Relaxed point defects in IrN2 (P21/c)

Each is one defect in a periodic cell, named by the atoms that it adds and removes. Nearby atoms may have rearranged, and its site needn't be the most stable one. Unless it was free, the lattice is the bulk crystal's, which may come from another functional.

N in place of one Ir atom (Ir31N65, charge +1, atomic moments summing to 0.9 μB), loosely relaxed in r2SCAN:
96
Lattice="0 9.7972 0 -9.6739 4.8986 -0.0199 -3.0371 4.8986 9.2692" pbc="T T T"
N -3.494 2.886 0.716
N -8.35 7.639 0.74
N -3.474 7.788 0.726
N -8.272 12.441 0.7
N -1.21 4.428 0.927
N -6.064 4.462 0.939
N -6.026 9.311 0.911
Ir -3.996 4.913 0.985
N -0.991 9.425 1.025
Ir -8.886 9.756 1.003
Ir -4.026 9.797 1.008
Ir -1.551 2.447 1.296
Ir -6.36 7.326 1.273
Ir -1.51 7.349 1.278
Ir -6.373 12.252 1.28
N -9.264 6.902 1.426
N -4.36 6.872 1.372
N -9.199 11.725 1.367
N -4.383 11.78 1.375
N -9.37 14.572 1.517
N -6.766 5.34 1.603
N -2.079 5.336 1.591
N -6.911 10.206 1.555
N -2.068 10.249 1.607
N -9.202 14.338 2.916
N -4.264 9.372 3.044
N -4.264 4.477 3.066
N -9.095 9.372 3.058
N -6.784 7.824 3.224
N -1.951 7.831 3.237
N -6.791 12.734 3.223
N -1.969 2.932 3.253
Ir -4.8 7.346 3.33
Ir -9.644 7.357 3.336
Ir -9.63 12.24 3.32
Ir -4.804 12.254 3.332
Ir -7.154 4.911 3.531
Ir -2.313 4.907 3.618
Ir -7.131 9.794 3.584
Ir -2.326 9.807 3.619
N -5.155 5.367 3.701
N -9.983 10.272 3.699
N -5.154 10.278 3.682
N -10.046 15.213 3.7
N -7.683 6.922 3.863
N -2.842 6.928 3.885
N -7.676 11.825 3.868
N -2.855 11.827 3.904
N -9.87 12.69 5.344
N -9.866 7.786 5.366
N -5.03 7.773 5.357
N -5.036 12.674 5.363
N -7.549 9.315 5.539
N -7.574 14.225 5.526
N -2.733 4.429 5.557
Ir -5.591 4.896 5.646
N -2.728 9.323 5.573
Ir -10.371 9.816 5.63
Ir -5.572 9.798 5.645
Ir -10.407 14.701 5.64
Ir -7.912 7.345 5.902
Ir -3.08 7.349 5.92
Ir -7.91 12.254 5.898
Ir -3.079 12.252 5.929
N -5.928 6.865 6.003
N -10.757 11.781 5.985
N -5.927 11.766 6.01
N -10.766 16.68 6.007
N -3.623 5.323 6.186
N -8.438 10.23 6.168
N -3.614 10.226 6.21
N -8.457 15.12 6.188
N -5.799 9.374 7.668
N -10.634 14.245 7.665
N -5.815 14.273 7.667
N -8.33 7.834 7.849
N -10.739 9.367 7.815
N -3.495 7.818 7.876
N -8.321 12.725 7.86
N -3.498 12.734 7.876
Ir -6.334 7.35 7.952
Ir -11.176 12.207 7.957
Ir -6.337 12.25 7.959
Ir -11.186 17.138 7.969
Ir -8.692 9.807 8.175
Ir -3.839 9.791 8.242
N -11.622 10.249 8.184
Ir -8.667 14.691 8.232
Ir -3.848 14.706 8.214
N -6.699 10.268 8.316
N -11.515 15.141 8.312
N -6.685 15.175 8.314
N -4.381 6.915 8.53
N -9.211 11.809 8.503
N -4.377 11.823 8.527
N -9.205 16.723 8.509

N in place of one Ir atom (Ir31N65, charge -1, atomic moments summing to 0.9 μB), loosely relaxed in r2SCAN:
96
Lattice="0 9.7972 0 -9.6739 4.8986 -0.0199 -3.0371 4.8986 9.2692" pbc="T T T"
N -3.509 2.876 0.729
N -8.249 7.776 0.665
N -3.503 7.771 0.726
N -8.32 12.584 0.73
N -1.323 9.318 0.801
N -1.203 4.391 0.922
N -6.107 4.471 0.932
N -6.036 9.344 0.93
Ir -4.016 4.899 1.015
N -8.761 5.522 1.031
Ir -8.893 9.761 1.008
Ir -4.068 9.788 1.028
Ir -1.574 2.408 1.242
N -9.093 6.7 1.302
Ir -6.345 7.359 1.286
Ir -1.52 7.357 1.268
Ir -6.412 12.259 1.286
N -4.367 6.86 1.387
N -9.199 11.744 1.358
N -4.405 11.768 1.385
N -1.994 10.198 1.537
N -2.075 5.312 1.561
N -6.833 5.391 1.609
N -6.928 10.231 1.578
N -4.271 4.467 3.048
N -9.097 9.34 3.046
N -4.279 9.366 3.042
N -1.946 2.893 3.223
N -6.781 7.821 3.243
N -1.955 7.821 3.23
N -6.818 12.723 3.229
N -9.101 14.235 3.227
Ir -4.793 7.344 3.336
Ir -9.635 12.243 3.326
Ir -4.803 12.254 3.334
Ir -9.616 7.309 3.356
Ir -2.307 4.879 3.59
Ir -7.147 9.792 3.608
Ir -2.334 9.781 3.578
Ir -7.186 14.697 3.578
N -5.157 5.365 3.69
N -9.992 10.252 3.68
N -5.16 10.28 3.69
N -9.967 15.123 3.685
N -7.667 6.913 3.89
N -2.842 6.906 3.875
N -7.691 11.813 3.894
N -2.848 11.805 3.88
N -9.868 7.766 5.358
N -5.027 7.778 5.36
N -9.87 12.671 5.364
N -5.031 12.677 5.359
N -2.721 4.414 5.544
N -2.721 9.321 5.543
Ir -5.561 4.899 5.644
N -7.564 9.319 5.564
Ir -10.401 9.794 5.64
Ir -5.571 9.799 5.644
N -7.559 14.225 5.558
Ir -10.433 14.687 5.676
Ir -7.906 7.344 5.919
Ir -3.067 7.344 5.898
Ir -7.909 12.248 5.918
Ir -3.072 12.241 5.917
N -5.916 6.868 6.01
N -10.761 11.76 5.988
N -5.922 11.771 6.009
N -10.77 16.659 6.013
N -3.596 5.319 6.183
N -8.455 10.222 6.205
N -3.618 10.219 6.201
N -8.438 15.12 6.21
N -5.797 9.37 7.673
N -10.617 14.284 7.686
N -5.826 14.263 7.676
N -10.697 9.408 7.755
N -8.329 7.837 7.873
N -3.481 7.821 7.855
Ir -11.169 12.25 7.943
N -8.315 12.735 7.866
N -3.493 12.724 7.878
Ir -6.327 7.352 7.961
Ir -6.336 12.244 7.962
Ir -11.182 17.16 7.99
Ir -8.687 9.815 8.247
Ir -3.828 9.79 8.231
Ir -8.66 14.71 8.238
Ir -3.88 14.69 8.208
N -11.59 10.305 8.275
N -6.676 10.266 8.326
N -11.514 15.175 8.325
N -6.688 15.172 8.311
N -4.369 6.91 8.494
N -9.203 11.83 8.522
N -4.376 11.813 8.517
N -9.206 16.726 8.523
